Ta8CoNi3Al12 (R-3m)

Ta8CoNi3Al12 was modelled from Ta2NiAl3 (R-3m; itself a constructed crystal) by replacing 25% of the Ni by Co in an ordered pattern.

Method
VASP relaxed the cell in r2SCAN, with PBE PAW potentials (Al, Co, Ni, Ta_pv), a 450 eV cutoff, Gaussian smearing of 0.1 eV. A copy was also relaxed with PBEsol (VASP), the machine-learned potential MACE-MPA-0 and BEEF-vdW (VASP).

Computing times, on virtual CPUs of a shared Intel Xeon server
Method | k-points | One run
r2SCAN (VASP) | 4×4×4 | 4.3 min on 16 CPUs
PBEsol (VASP) | 4×4×4 | 2.4 min on 6 CPUs
BEEF-vdW (VASP) | 4×4×4 | 2.7 min on 12 CPUs
MACE-MPA-0 | n/a | 1 s on 1 CPU
One run is the wall time to compute the 24-atom cell from scratch, at fixed geometry with those k-points, plus any analysis of its bands, orbitals and charges, which differs between methods.

The properties listed below are for a state with no moment on Co or Ni. BEEF-vdW is a GGA with nonlocal correlation for dispersion forces, fitted with surface chemistry in mind. The density of states is a broadened average over interpolated bands, and can be 20% or more from the value at the Fermi level itself.

Properties
Formation energy (eV/atom): r2SCAN gives −0.501, PBEsol gives −0.444, MACE-MPA-0 gives −0.443, BEEF-vdW gives −0.455
Volume per atom (Å³): r2SCAN gives 14.59, PBEsol gives 14.48, MACE-MPA-0 gives 14.79, BEEF-vdW gives 14.87
Bulk modulus (GPa): MACE-MPA-0 gives 186
Density of states within 0.4 eV of E_F (states/eV per atom): r2SCAN gives 0.58, PBEsol gives 0.63, BEEF-vdW gives 0.64

It has no band gap in r2SCAN. The force field EAM disagrees on the bulk modulus, giving 124 GPa.

Stability
At 0 K, MACE-MPA-0 finds no imaginary vibration at the zone centre.

Structure
{"space_group": "R-3m (No. 166, hexagonal axes)", "abc_angstrom": [10.147, 10.147, 11.78], "angles": [90, 90, 120], "sites": [["Al", "18h", 0.083, 0.1659, 0.166], ["Al", "18g", 0, 0.2499, 0.5], ["Co", "3a", 0, 0, 0], ["Ni", "9e", 0, 0.5, 0], ["Ta", "6c", 0, 0, 0.3777], ["Ta", "18h", 0.3324, 0.1662, 0.0439]]}